Relaxed structures from a DFT study of Co(CH2CHCH2)(CO) adsorbed on Co/Si-terminated CoSi2(110)

They can include metastable forms and reference structures, such as a clean host or a free molecule. Learned potentials proposed many of the starting structures, and made any amorphous part.

A slab (C4Co31H5OSi60), relaxed in rev-vdW-DF2 with the first 54 atoms held:
101
Lattice="11.3475 0 0 -3.7825 10.6985 0 0 0 25" pbc="T T F"
Co 0 0 6
Si 6.935 0.446 6
Si 9.456 1.337 6
Co 5.043 1.783 6
Si 0.63 2.229 6
Si 3.152 3.12 6
Co -1.261 3.566 6
Si 5.674 4.012 6
Si 8.195 4.904 6
Co 3.783 5.349 6
Si -0.63 5.795 6
Si 1.891 6.687 6
Co -2.522 7.132 6
Si 4.413 7.578 6
Si 6.935 8.47 6
Co 2.522 8.915 6
Si -1.891 9.361 6
Si 0.63 10.253 6
Si 1.261 0.446 7.891
Co 8.195 0.892 7.891
Si 3.783 1.337 7.891
Si 6.304 2.229 7.891
Co 1.891 2.675 7.891
Si 8.826 3.12 7.891
Si 0 4.012 7.891
Co 6.935 4.458 7.891
Si 2.522 4.904 7.891
Si 5.043 5.795 7.891
Co 0.63 6.241 7.891
Si 7.565 6.687 7.891
Si -1.261 7.578 7.891
Co 5.674 8.024 7.891
Si 1.261 8.47 7.891
Si 3.782 9.361 7.891
Co -0.63 9.807 7.891
Si 6.304 10.253 7.891
Co 0 0 9.783
Si 6.935 0.446 9.783
Si 9.456 1.337 9.783
Co 5.043 1.783 9.783
Si 0.63 2.229 9.783
Si 3.152 3.12 9.783
Co -1.261 3.566 9.783
Si 5.674 4.012 9.783
Si 8.195 4.904 9.783
Co 3.783 5.349 9.783
Si -0.63 5.795 9.783
Si 1.891 6.687 9.783
Co -2.522 7.132 9.783
Si 4.413 7.578 9.783
Si 6.935 8.47 9.783
Co 2.522 8.915 9.783
Si -1.891 9.361 9.783
Si 0.63 10.253 9.783
Co 1.889 2.669 11.608
Co 0.639 6.244 11.612
Co -0.66 9.807 11.65
Si 1.23 0.45 11.728
Co 8.203 0.887 11.676
Si 3.789 1.341 11.697
Si 6.293 2.228 11.691
Si 8.834 3.135 11.684
Si -0.005 4.014 11.683
Co 6.929 4.462 11.65
Si 2.527 4.896 11.695
Si 5.025 5.796 11.692
Si 7.601 6.683 11.707
Si -1.275 7.565 11.71
Co 5.689 8.033 11.681
Si 1.257 8.478 11.686
Si 3.77 9.351 11.692
Si 6.335 10.269 11.715
Si 6.883 0.438 13.504
Si 9.51 1.385 13.493
Si 0.671 2.288 13.545
Si 5.649 4.014 13.508
Si 8.216 4.912 13.504
Si -0.575 5.807 13.523
Si 1.845 6.668 13.549
Si 4.359 7.553 13.53
Si 6.875 8.42 13.531
Co 5.031 1.796 13.568
Si 3.078 3.095 13.568
Co -1.254 3.593 13.556
Co 3.766 5.333 13.565
Co -2.498 7.126 13.625
Co 2.506 8.911 13.558
Si -1.744 9.379 13.592
Si 0.611 10.253 13.568
Co 0.014 0.045 13.689
Co 8.121 8.983 15.267
C 0.084 0.051 15.638
H 8.802 6.532 16.024
C -2.235 7.537 16.337
H 6.41 7.35 16.372
H -1.159 7.651 16.481
O -0.063 0.759 16.566
C 6.844 8.261 16.791
C 8.211 8.307 17.129
H 6.143 8.957 17.254
H -2.766 9.063 17.826

A slab (C4Co31H5OSi60), relaxed in rev-vdW-DF2 with the first 54 atoms held:
101
Lattice="11.3475 0 0 -3.7825 10.6985 0 0 0 25" pbc="T T F"
Co 0 0 6
Si 6.935 0.446 6
Si 9.456 1.337 6
Co 5.043 1.783 6
Si 0.63 2.229 6
Si 3.152 3.12 6
Co -1.261 3.566 6
Si 5.674 4.012 6
Si 8.195 4.904 6
Co 3.783 5.349 6
Si -0.63 5.795 6
Si 1.891 6.687 6
Co -2.522 7.132 6
Si 4.413 7.578 6
Si 6.935 8.47 6
Co 2.522 8.915 6
Si -1.891 9.361 6
Si 0.63 10.253 6
Si 1.261 0.446 7.891
Co 8.195 0.892 7.891
Si 3.783 1.337 7.891
Si 6.304 2.229 7.891
Co 1.891 2.675 7.891
Si 8.826 3.12 7.891
Si 0 4.012 7.891
Co 6.935 4.458 7.891
Si 2.522 4.904 7.891
Si 5.043 5.795 7.891
Co 0.63 6.241 7.891
Si 7.565 6.687 7.891
Si -1.261 7.578 7.891
Co 5.674 8.024 7.891
Si 1.261 8.47 7.891
Si 3.782 9.361 7.891
Co -0.63 9.807 7.891
Si 6.304 10.253 7.891
Co 0 0 9.783
Si 6.935 0.446 9.783
Si 9.456 1.337 9.783
Co 5.043 1.783 9.783
Si 0.63 2.229 9.783
Si 3.152 3.12 9.783
Co -1.261 3.566 9.783
Si 5.674 4.012 9.783
Si 8.195 4.904 9.783
Co 3.783 5.349 9.783
Si -0.63 5.795 9.783
Si 1.891 6.687 9.783
Co -2.522 7.132 9.783
Si 4.413 7.578 9.783
Si 6.935 8.47 9.783
Co 2.522 8.915 9.783
Si -1.891 9.361 9.783
Si 0.63 10.253 9.783
Co 1.878 2.692 11.618
Co 0.598 6.227 11.648
Co 5.658 8.008 11.643
Co -0.61 9.806 11.61
Si 1.281 0.452 11.658
Co 8.209 0.903 11.743
Si 3.772 1.346 11.683
Si 6.28 2.237 11.695
Si 8.859 3.124 11.713
Si -0.039 3.995 11.74
Co 6.951 4.463 11.67
Si 2.522 4.913 11.69
Si 5.027 5.777 11.697
Si 7.58 6.718 11.695
Si -1.281 7.583 11.701
Si 1.271 8.453 11.691
Si 3.771 9.351 11.689
Si 6.315 10.225 11.662
Si 6.809 0.39 13.443
Co 0.043 -0.001 13.494
Si 9.581 1.375 13.514
Si 0.687 2.205 13.538
Si 5.627 3.987 13.534
Si 8.094 4.935 13.515
Si 4.401 7.567 13.508
Si 6.969 8.504 13.49
Si -1.866 9.368 13.502
Co 4.995 1.772 13.56
Si 3.086 3.11 13.552
Co 3.769 5.339 13.567
Si -0.506 5.813 13.592
Si 1.861 6.649 13.566
Co -2.517 7.158 13.606
Co 2.506 8.881 13.57
Si 0.581 10.216 13.553
Co -1.269 3.595 13.695
Co 9.369 5.386 15.242
C 9.14 2.243 15.279
H 8.047 2.33 15.366
H 9.483 1.353 15.847
C 9.825 3.436 15.939
H -0.454 3.301 16.142
C 8.78 6.799 16.091
O 8.406 7.645 16.793
C 9.115 4.246 16.866
H 8.049 4.07 17.034
H 9.651 4.665 17.722

A slab (C4Co31H5OSi60), relaxed in rev-vdW-DF2 with the first 54 atoms held:
101
Lattice="11.3475 0 0 -3.7825 10.6985 0 0 0 25" pbc="T T F"
Co 0 0 6
Si 6.935 0.446 6
Si 9.456 1.337 6
Co 5.043 1.783 6
Si 0.63 2.229 6
Si 3.152 3.12 6
Co -1.261 3.566 6
Si 5.674 4.012 6
Si 8.195 4.904 6
Co 3.783 5.349 6
Si -0.63 5.795 6
Si 1.891 6.687 6
Co -2.522 7.132 6
Si 4.413 7.578 6
Si 6.935 8.47 6
Co 2.522 8.915 6
Si -1.891 9.361 6
Si 0.63 10.253 6
Si 1.261 0.446 7.891
Co 8.195 0.892 7.891
Si 3.783 1.337 7.891
Si 6.304 2.229 7.891
Co 1.891 2.675 7.891
Si 8.826 3.12 7.891
Si 0 4.012 7.891
Co 6.935 4.458 7.891
Si 2.522 4.904 7.891
Si 5.043 5.795 7.891
Co 0.63 6.241 7.891
Si 7.565 6.687 7.891
Si -1.261 7.578 7.891
Co 5.674 8.024 7.891
Si 1.261 8.47 7.891
Si 3.782 9.361 7.891
Co -0.63 9.807 7.891
Si 6.304 10.253 7.891
Co 0 0 9.783
Si 6.935 0.446 9.783
Si 9.456 1.337 9.783
Co 5.043 1.783 9.783
Si 0.63 2.229 9.783
Si 3.152 3.12 9.783
Co -1.261 3.566 9.783
Si 5.674 4.012 9.783
Si 8.195 4.904 9.783
Co 3.783 5.349 9.783
Si -0.63 5.795 9.783
Si 1.891 6.687 9.783
Co -2.522 7.132 9.783
Si 4.413 7.578 9.783
Si 6.935 8.47 9.783
Co 2.522 8.915 9.783
Si -1.891 9.361 9.783
Si 0.63 10.253 9.783
Co 8.185 0.896 11.607
Co 6.959 4.469 11.644
Co 5.675 8.022 11.605
Si 1.247 0.449 11.682
Si 3.795 1.336 11.691
Si 6.294 2.238 11.694
Co 1.899 2.679 11.652
Si 8.848 3.121 11.718
Si -0.026 3.982 11.71
Si 2.538 4.909 11.693
Si 5.044 5.79 11.7
Co 0.618 6.236 11.691
Si 7.581 6.697 11.723
Si -1.296 7.579 11.703
Si 1.278 8.473 11.697
Si 3.782 9.362 11.695
Co -0.636 9.796 11.677
Si 6.303 10.259 11.674
Co 11.32 0.018 13.548
Si 9.398 1.298 13.515
Si 0.611 2.223 13.497
Si 3.181 3.133 13.513
Si -0.61 5.805 13.493
Si 1.962 6.712 13.516
Si 6.87 8.494 13.53
Si -1.966 9.365 13.504
Si 0.677 10.263 13.509
Si 6.984 0.473 13.556
Co 5.05 1.784 13.564
Co 10.063 3.551 13.647
Si 5.712 4.021 13.589
Si 8.074 4.812 13.611
Co 3.799 5.356 13.567
Si 4.485 7.607 13.567
Co 2.546 8.924 13.568
Co 8.78 7.144 13.677
Co -1.823 5.479 15.303
C 8.594 7.129 15.564
H 10.291 2.76 15.813
C 9.904 3.694 16.232
H 0.515 4.636 16.311
O 8.094 7.695 16.47
C -0.527 4.703 16.636
H 8.939 3.58 16.742
C -1.033 5.894 17.179
H -0.379 6.758 17.312
H -1.933 5.883 17.8

A slab (C4Co31H5OSi60), relaxed in rev-vdW-DF2 with the first 54 atoms held:
101
Lattice="11.3475 0 0 -3.7825 10.6985 0 0 0 25" pbc="T T F"
Co 0 0 6
Si 6.935 0.446 6
Si 9.456 1.337 6
Co 5.043 1.783 6
Si 0.63 2.229 6
Si 3.152 3.12 6
Co -1.261 3.566 6
Si 5.674 4.012 6
Si 8.195 4.904 6
Co 3.783 5.349 6
Si -0.63 5.795 6
Si 1.891 6.687 6
Co -2.522 7.132 6
Si 4.413 7.578 6
Si 6.935 8.47 6
Co 2.522 8.915 6
Si -1.891 9.361 6
Si 0.63 10.253 6
Si 1.261 0.446 7.891
Co 8.195 0.892 7.891
Si 3.783 1.337 7.891
Si 6.304 2.229 7.891
Co 1.891 2.675 7.891
Si 8.826 3.12 7.891
Si 0 4.012 7.891
Co 6.935 4.458 7.891
Si 2.522 4.904 7.891
Si 5.043 5.795 7.891
Co 0.63 6.241 7.891
Si 7.565 6.687 7.891
Si -1.261 7.578 7.891
Co 5.674 8.024 7.891
Si 1.261 8.47 7.891
Si 3.782 9.361 7.891
Co -0.63 9.807 7.891
Si 6.304 10.253 7.891
Co 0 0 9.783
Si 6.935 0.446 9.783
Si 9.456 1.337 9.783
Co 5.043 1.783 9.783
Si 0.63 2.229 9.783
Si 3.152 3.12 9.783
Co -1.261 3.566 9.783
Si 5.674 4.012 9.783
Si 8.195 4.904 9.783
Co 3.783 5.349 9.783
Si -0.63 5.795 9.783
Si 1.891 6.687 9.783
Co -2.522 7.132 9.783
Si 4.413 7.578 9.783
Si 6.935 8.47 9.783
Co 2.522 8.915 9.783
Si -1.891 9.361 9.783
Si 0.63 10.253 9.783
Co 8.204 0.893 11.638
Co 1.892 2.68 11.631
Co 6.934 4.461 11.647
Co -0.643 9.806 11.634
Si 1.248 0.453 11.693
Si 3.789 1.338 11.687
Si 6.299 2.219 11.685
Si 8.836 3.126 11.693
Si -0.013 4.009 11.694
Si 2.556 4.904 11.724
Si 5.016 5.78 11.722
Co 0.665 6.236 11.668
Si 7.573 6.697 11.686
Si -1.261 7.564 11.681
Co 5.648 8.005 11.674
Si 1.271 8.481 11.694
Si 3.762 9.365 11.696
Si 6.32 10.245 11.688
Si 6.929 0.438 13.508
Si 9.46 1.333 13.511
Si 0.655 2.249 13.539
Si 3.148 3.094 13.516
Si 5.663 3.988 13.496
Si 8.201 4.903 13.52
Si -0.644 5.792 13.55
Si -1.89 9.364 13.515
Si 0.633 10.244 13.504
Co 0.008 0.016 13.568
Co 5.045 1.772 13.562
Co 10.083 3.559 13.571
Si 1.748 6.691 13.602
Co -2.52 7.135 13.552
Si 4.513 7.677 13.598
Si 6.953 8.487 13.55
Co 2.512 8.923 13.582
Co 3.794 5.314 13.658
Co 3.2 6.998 15.275
C 3.764 5.468 15.95
H 2.306 9.362 16.142
H 0.721 7.469 16.498
H 4.75 8.999 16.483
C 2.662 8.429 16.592
O 4.078 4.622 16.687
C 1.769 7.348 16.779
C 4.049 8.214 16.77
H 1.97 6.592 17.539
H 4.407 7.516 17.529

A slab (C4Co31H5OSi60), relaxed in rev-vdW-DF2 with the first 54 atoms held:
101
Lattice="11.3475 0 0 -3.7825 10.6985 0 0 0 25" pbc="T T F"
Co 0 0 6
Si 6.935 0.446 6
Si 9.456 1.337 6
Co 5.043 1.783 6
Si 0.63 2.229 6
Si 3.152 3.12 6
Co -1.261 3.566 6
Si 5.674 4.012 6
Si 8.195 4.904 6
Co 3.783 5.349 6
Si -0.63 5.795 6
Si 1.891 6.687 6
Co -2.522 7.132 6
Si 4.413 7.578 6
Si 6.935 8.47 6
Co 2.522 8.915 6
Si -1.891 9.361 6
Si 0.63 10.253 6
Si 1.261 0.446 7.891
Co 8.195 0.892 7.891
Si 3.783 1.337 7.891
Si 6.304 2.229 7.891
Co 1.891 2.675 7.891
Si 8.826 3.12 7.891
Si 0 4.012 7.891
Co 6.935 4.458 7.891
Si 2.522 4.904 7.891
Si 5.043 5.795 7.891
Co 0.63 6.241 7.891
Si 7.565 6.687 7.891
Si -1.261 7.578 7.891
Co 5.674 8.024 7.891
Si 1.261 8.47 7.891
Si 3.782 9.361 7.891
Co -0.63 9.807 7.891
Si 6.304 10.253 7.891
Co 0 0 9.783
Si 6.935 0.446 9.783
Si 9.456 1.337 9.783
Co 5.043 1.783 9.783
Si 0.63 2.229 9.783
Si 3.152 3.12 9.783
Co -1.261 3.566 9.783
Si 5.674 4.012 9.783
Si 8.195 4.904 9.783
Co 3.783 5.349 9.783
Si -0.63 5.795 9.783
Si 1.891 6.687 9.783
Co -2.522 7.132 9.783
Si 4.413 7.578 9.783
Si 6.935 8.47 9.783
Co 2.522 8.915 9.783
Si -1.891 9.361 9.783
Si 0.63 10.253 9.783
Co 1.888 2.668 11.609
Co 6.929 4.461 11.649
Co 0.639 6.243 11.612
Co -0.659 9.807 11.65
Si 1.23 0.45 11.728
Co 8.203 0.886 11.675
Si 3.789 1.341 11.697
Si 6.293 2.228 11.691
Si 8.834 3.134 11.684
Si -0.004 4.013 11.683
Si 2.527 4.896 11.696
Si 5.026 5.796 11.692
Si 7.602 6.683 11.708
Si -1.274 7.564 11.71
Co 5.69 8.032 11.68
Si 1.258 8.477 11.686
Si 3.77 9.351 11.692
Si 6.335 10.268 11.716
Si 6.884 0.438 13.504
Si 9.509 1.383 13.494
Si 0.671 2.287 13.545
Si 5.652 4.015 13.509
Si 8.214 4.909 13.505
Si -0.573 5.804 13.521
Si 1.846 6.667 13.549
Si 4.362 7.553 13.532
Si 6.873 8.417 13.535
Co 5.032 1.796 13.568
Si 3.078 3.095 13.568
Co -1.254 3.592 13.555
Co 3.767 5.332 13.566
Co -2.496 7.123 13.626
Co 2.507 8.911 13.558
Si -1.745 9.38 13.587
Si 0.613 10.254 13.567
Co 0.013 0.042 13.69
Co 8.13 8.982 15.265
C 0.08 0.04 15.644
H 8.838 6.527 15.996
C -2.201 7.534 16.308
H 6.447 7.328 16.379
H -1.124 7.653 16.44
O -0.077 0.75 16.569
C 6.88 8.238 16.8
C 8.251 8.291 17.119
H 6.18 8.925 17.279
H -2.72 9.043 17.819
